Relaxed point defects in HgBaNi2Pt6Si8 (P1)

Each is one defect in a periodic cell, named by the atoms that it adds and removes. Nearby atoms may have rearranged, and its site needn't be the most stable one. Unless it was free, the lattice is the bulk crystal's, which may come from another functional.

One interstitial He atom (Ba3HeHg3Ni6Pt18Si24), relaxed in PBEsol with the lattice free:
55
Lattice="-3.3185 -2.9271 -7.9273 -3.7297 -3.2613 7.9324 -7.9682 9.5254 -7.9198" pbc="T T T"
Pt -9.675 4.357 -13.248
Si -11.982 4.698 -12.394
Pt -10.455 5.466 -10.64
Si -12.515 4.4 -9.468
Ni -8.043 5.817 -9.256
Ni -6.282 2.086 -8.66
Si -4.851 0.216 -8.513
Si -10.301 6.43 -8.514
Hg -8.662 3.39 -7.911
Si -7.307 0.281 -7.625
Pt -5.903 -1.809 -7.418
Pt -11.374 4.431 -7.413
Pt -9.569 0.775 -6.849
Pt -8.763 6.973 -6.808
Si -5.337 2.138 -6.545
Si -11.534 2.166 -6.544
Si -5.189 -0.35 -5.602
Si -10.579 5.861 -5.603
Pt -7.143 1.114 -5.297
He -7.674 4.284 -5.292
Ba -8.382 -1.886 -5.125
Ba -13.818 4.367 -5.104
Pt -5.262 -2.693 -4.716
Pt -4.471 3.503 -4.741
Pt -10.66 3.554 -4.718
Si -9.446 1.457 -4.501
Si -3.2 1.39 -4.441
Si -11.903 1.839 -3.507
Si -5.678 1.775 -3.496
Pt -4.474 -0.359 -3.27
Pt -10.647 -0.331 -3.276
Pt -9.928 5.876 -3.27
Ba -6.758 5.111 -2.858
Pt -7.96 2.063 -2.711
Si -4.519 -2.633 -2.388
Si -9.943 3.58 -2.393
Si -3.673 3.551 -2.401
Si -3.686 1.06 -1.567
Si -9.973 1.097 -1.545
Ni -6.319 -3.662 -1.297
Ni -5.512 2.459 -1.297
Ni -3.728 -1.198 -0.737
Ni -9.262 5.019 -0.679
Si -7.832 3.031 -0.546
Hg -6.335 -0.052 -0.418
Hg -11.775 6.191 -0.406
Si -4.781 -2.975 0.321
Si -10.27 3.176 0.339
Pt -8.918 1.127 0.567
Pt -7.041 -2.467 1.122
Si -2.762 -1.153 1.365
Si -8.12 2.585 2.334
Pt -4.597 -2.206 2.66
Si -3.14 -1.498 4.462
Pt -5.403 -1.179 5.253
